Relaxed structures: Ba3Y2MoO9

One point defect at a time was put into Ba3Y2MoO9: O vacancy (6-fold site); Ba vacancy (site 1 of 2); Y-on-Ba antisite (site 1 of 2). The perfect cell has 30 atoms. Its lattice was held, and the atoms relaxed.

Ba3Y2MoO9 (P-3m1), relaxed in r2SCAN:
{"group": "P-3m1", "cell": {"a": 6.036, "c": 7.364}, "sites": [["Ba", "1a", 0, 0, 0], ["Ba", "2d", "1/3", "2/3", 0.6846], ["Mo", "1b", 0, 0, 0.5], ["O", "3e", 0, 0.5, 0], ["O", "6i", 0.1511, 0.3023, 0.3507], ["Y", "2d", "1/3", "2/3", 0.1712]]}

Ba3Y2MoO9 (P-3m1), relaxed in r2SCAN+rVV10:
{"group": "P-3m1", "cell": {"a": 6.016, "c": 7.34}, "sites": [["Ba", "1a", 0, 0, 0], ["Ba", "2d", "1/3", "2/3", 0.3154], ["Mo", "1b", 0, 0, 0.5], ["O", "3e", 0, 0.5, 0], ["O", "6i", 0.1514, 0.3028, 0.6495], ["Y", "2d", "1/3", "2/3", 0.8283]]}

A neutral O vacancy (6-fold site) in Ba3Y2MoO9 (P-3m1), 30-atom cell, spin-polarized, relaxed in r2SCAN:
{"group": "C2/m", "cell": {"a": 10.455, "b": 6.036, "c": 14.729, "beta": 90.0}, "sites": [["Ba", "2a", 0, 0, 0], ["Ba", "2c", 0, 0, 0.5], ["Ba", "4i", 0.1649, 0.5, 0.344], ["Ba", "4i", 0.1743, 0.5, 0.8296], ["Mo", "4i", 0.0038, 0, 0.7521], ["O", "2d", 0, 0.5, 0.5], ["O", "4e", 0.25, 0.25, 0], ["O", "4f", 0.25, 0.25, 0.5], ["O", "4i", 0.1609, 0, 0.3128], ["O", "4i", 0.175, 0, 0.8148], ["O", "8j", 0.0575, 0.2279, 0.162], ["O", "8j", 0.069, 0.2297, 0.674], ["Y", "4i", 0.1663, 0.5, 0.5861], ["Y", "4i", 0.1718, 0.5, 0.0904]]}

A neutral O vacancy (6-fold site) in Ba3Y2MoO9 (P-3m1), 30-atom cell, spin-polarized, relaxed in PBEsol:
{"group": "C2/m", "cell": {"a": 10.393, "b": 6.0, "c": 14.623, "beta": 90.0}, "sites": [["Ba", "2a", 0, 0, 0], ["Ba", "2c", 0, 0, 0.5], ["Ba", "4i", 0.1645, 0.5, 0.3455], ["Ba", "4i", 0.1723, 0.5, 0.83], ["Mo", "4i", 0.0037, 0, 0.7528], ["O", "2d", 0, 0.5, 0.5], ["O", "4e", 0.25, 0.25, 0], ["O", "4f", 0.25, 0.25, 0.5], ["O", "4i", 0.1618, 0, 0.3106], ["O", "4i", 0.1769, 0, 0.8126], ["O", "8j", 0.0538, 0.2307, 0.1603], ["O", "8j", 0.0671, 0.2323, 0.6736], ["Y", "4i", 0.1658, 0.5, 0.587], ["Y", "4i", 0.1716, 0.5, 0.0909]]}

A neutral O vacancy (6-fold site) in Ba3Y2MoO9 (P-3m1), 30-atom cell, spin-polarized, relaxed in r2SCAN+rVV10:
{"group": "C2/m", "cell": {"a": 10.42, "b": 6.016, "c": 14.679, "beta": 90.0}, "sites": [["Ba", "2a", 0, 0, 0], ["Ba", "2c", 0, 0, 0.5], ["Ba", "4i", 0.1646, 0.5, 0.656], ["Ba", "4i", 0.1748, 0.5, 0.1699], ["Mo", "4i", 0.0043, 0, 0.2479], ["O", "2d", 0, 0.5, 0.5], ["O", "4e", 0.25, 0.25, 0], ["O", "4f", 0.25, 0.25, 0.5], ["O", "4i", 0.1606, 0, 0.687], ["O", "4i", 0.1756, 0, 0.1853], ["O", "8j", 0.0572, 0.2282, 0.838], ["O", "8j", 0.0694, 0.2302, 0.3261], ["Y", "4i", 0.1666, 0.5, 0.4136], ["Y", "4i", 0.1707, 0.5, 0.9098]]}

A neutral Ba vacancy (site 1 of 2) in Ba3Y2MoO9 (P-3m1), 30-atom cell, spin-polarized, relaxed in r2SCAN:
{"group": "P-3m1", "cell": {"a": 6.036, "c": 14.729}, "sites": [["Ba", "1b", 0, 0, 0.5], ["Ba", "2d", "1/3", "2/3", 0.155], ["Ba", "2d", "1/3", "2/3", 0.6602], ["Mo", "2c", 0, 0, 0.2471], ["O", "3e", 0, 0.5, 0], ["O", "3f", 0, 0.5, 0.5], ["O", "6i", 0.1501, 0.3003, 0.3281], ["O", "6i", 0.1558, 0.3116, 0.8174], ["Y", "2d", "1/3", "2/3", 0.4101], ["Y", "2d", "1/3", "2/3", 0.9133]]}

A neutral Ba vacancy (site 1 of 2) in Ba3Y2MoO9 (P-3m1), 30-atom cell, spin-polarized, relaxed in PBEsol:
{"group": "P-3m1", "cell": {"a": 6.0, "c": 14.623}, "sites": [["Ba", "1b", 0, 0, 0.5], ["Ba", "2d", "1/3", "2/3", 0.1525], ["Ba", "2d", "1/3", "2/3", 0.6598], ["Mo", "2c", 0, 0, 0.2473], ["O", "3e", 0, 0.5, 0], ["O", "3f", 0, 0.5, 0.5], ["O", "6i", 0.15, 0.2999, 0.3293], ["O", "6i", 0.1568, 0.3136, 0.817], ["Y", "2d", "1/3", "2/3", 0.4099], ["Y", "2d", "1/3", "2/3", 0.9135]]}

A neutral Ba vacancy (site 1 of 2) in Ba3Y2MoO9 (P-3m1), 30-atom cell, spin-polarized, relaxed in r2SCAN+rVV10:
{"group": "P-3m1", "cell": {"a": 6.016, "c": 14.679}, "sites": [["Ba", "1b", 0, 0, 0.5], ["Ba", "2d", "1/3", "2/3", 0.1556], ["Ba", "2d", "1/3", "2/3", 0.6601], ["Mo", "2c", 0, 0, 0.2469], ["O", "3e", 0, 0.5, 0], ["O", "3f", 0, 0.5, 0.5], ["O", "6i", 0.1503, 0.3006, 0.3281], ["O", "6i", 0.1562, 0.3125, 0.8176], ["Y", "2d", "1/3", "2/3", 0.4098], ["Y", "2d", "1/3", "2/3", 0.913]]}

A neutral Y-on-Ba antisite (site 1 of 2) in Ba3Y2MoO9 (P-3m1), 30-atom cell, spin-polarized, relaxed in r2SCAN:
{"group": "P-3m1", "cell": {"a": 6.036, "c": 14.729}, "sites": [["Ba", "1b", 0, 0, 0.5], ["Ba", "2d", "1/3", "2/3", 0.1564], ["Ba", "2d", "1/3", "2/3", 0.6563], ["Mo", "2c", 0, 0, 0.245], ["O", "3e", 0, 0.5, 0], ["O", "3f", 0, 0.5, 0.5], ["O", "6i", 0.146, 0.292, 0.838], ["O", "6i", 0.1535, 0.3071, 0.3188], ["Y", "1a", 0, 0, 0], ["Y", "2d", "1/3", "2/3", 0.4116], ["Y", "2d", "1/3", "2/3", 0.9136]]}

A neutral Y-on-Ba antisite (site 1 of 2) in Ba3Y2MoO9 (P-3m1), 30-atom cell, spin-polarized, relaxed in PBEsol:
{"group": "P-3m1", "cell": {"a": 6.0, "c": 14.623}, "sites": [["Ba", "1b", 0, 0, 0.5], ["Ba", "2d", "1/3", "2/3", 0.1553], ["Ba", "2d", "1/3", "2/3", 0.6542], ["Mo", "2c", 0, 0, 0.245], ["O", "3e", 0, 0.5, 0], ["O", "3f", 0, 0.5, 0.5], ["O", "6i", 0.1461, 0.2922, 0.8384], ["O", "6i", 0.154, 0.3081, 0.3192], ["Y", "1a", 0, 0, 0], ["Y", "2d", "1/3", "2/3", 0.4108], ["Y", "2d", "1/3", "2/3", 0.913]]}

A neutral Y-on-Ba antisite (site 1 of 2) in Ba3Y2MoO9 (P-3m1), 30-atom cell, spin-polarized, relaxed in r2SCAN+rVV10:
{"group": "P-3m1", "cell": {"a": 6.016, "c": 14.679}, "sites": [["Ba", "1b", 0, 0, 0.5], ["Ba", "2d", "1/3", "2/3", 0.1564], ["Ba", "2d", "1/3", "2/3", 0.6566], ["Mo", "2c", 0, 0, 0.2452], ["O", "3e", 0, 0.5, 0], ["O", "3f", 0, 0.5, 0.5], ["O", "6i", 0.1461, 0.2922, 0.838], ["O", "6i", 0.1538, 0.3077, 0.319], ["Y", "1a", 0, 0, 0], ["Y", "2d", "1/3", "2/3", 0.4115], ["Y", "2d", "1/3", "2/3", 0.9133]]}
